Crystal record: Cs2K3AgO2Te (P-4m2)

This crystal was built from K5LiO2Te (P4/mmm; itself a randomly generated crystal) by replacing 40% of the K by Cs in an ordered pattern, then replacing Li by Ag.

How was it computed?
VASP relaxed the cell in r2SCAN, with PBE PAW potentials (O, K_sv, Ag, Te, Cs_sv), a 520 eV cutoff, Gaussian smearing of 0.02 eV. That geometry also served for the hybrid HSE06@PBE (GPAW). A copy was also relaxed with PBEsol (VASP).

Computing times, on virtual CPUs of a shared AMD EPYC server
Method | k-points | One run
r2SCAN (VASP) | 4×4×3 | not given
PBEsol (VASP) | 4×4×3 | not given
MS2 (GPAW) | 4×4×3 | 7.4 min on 4 CPUs
HSE06@PBE (GPAW) | 3×3×2 | 3.8 min on 4 CPUs
One run is the wall time to compute the 9-atom cell from scratch, at fixed geometry with those k-points, plus any analysis of its bands, orbitals and charges, which differs between methods.

Spin-orbit coupling is left out of the properties listed below, though the crystal holds Te.

Where are the atoms?
The crystal is tetragonal (P-4m2). Its primitive cell in POSCAR format:
Cs2K3AgO2Te
1.0
4.0701 0 4.0701
4.0701 0 -4.0701
0 9.3018 0
Ag O Cs K Te
1 2 2 3 1
Direct
0.5 0.5 0
0.5 0.5 0.2169
0.5 0.5 0.7831
0 0.5 0.2295
0.5 0 0.7705
0.5 0 0.2513
0.5 0.5 0.5
0 0.5 0.7487
0 0 0.5

Cs has 2 O at 2.88 and 2 Te at 3.82 Å.

What does the calculation predict?
Property | r2SCAN | HSE06@PBE | PBEsol
Band gap (eV) | 1.45 | 2.57 | 1.18
Formation energy (eV/atom) | −1.117 | n/a | −0.995
Volume per atom (Å³) | 34.24 | n/a | 33.23
Harmonic-mean electron mass (m_e) | 0.566 | n/a | 0.468
Highest TO phonon at Γ (cm⁻¹) | n/a | n/a | 524

In r2SCAN the gap is nearly direct; the valence edge is mainly O p; the conduction edge is mainly Ag d and O p.

What is known of its stability?
At 0 K, PBEsol finds no imaginary vibration at the zone centre.